Relaxed structures from a DFT study of a free-standing (10-11) film of 2 cation layers cut from hexagonal (P-3m1) La2O3; indexed on a 3.9 × 3.9 × 6.1 Å cell, bare

They can include metastable forms, forms that only their symmetry keeps from distorting, and reference structures, such as a clean host or a free molecule. Many lattices were held, and may come from another functional. Learned potentials proposed many of the starting structures, and made any amorphous part.

A film (4 La and 6 O atoms), relaxed in r2SCAN+rVV10:
10
Lattice="3.9274 0 0 1.9637 6.9654 0 0 0 18.6" pbc="T T F"
La 3.923 5.789 6.999
O 1.959 1.035 7.261
O 1.959 6.079 8.001
O 3.923 4.058 8.493
La 3.923 1.637 8.578
La 1.958 4.641 10.022
O 1.959 2.22 10.107
O 3.922 0.199 10.599
O 3.922 5.243 11.339
La 1.959 0.49 11.601
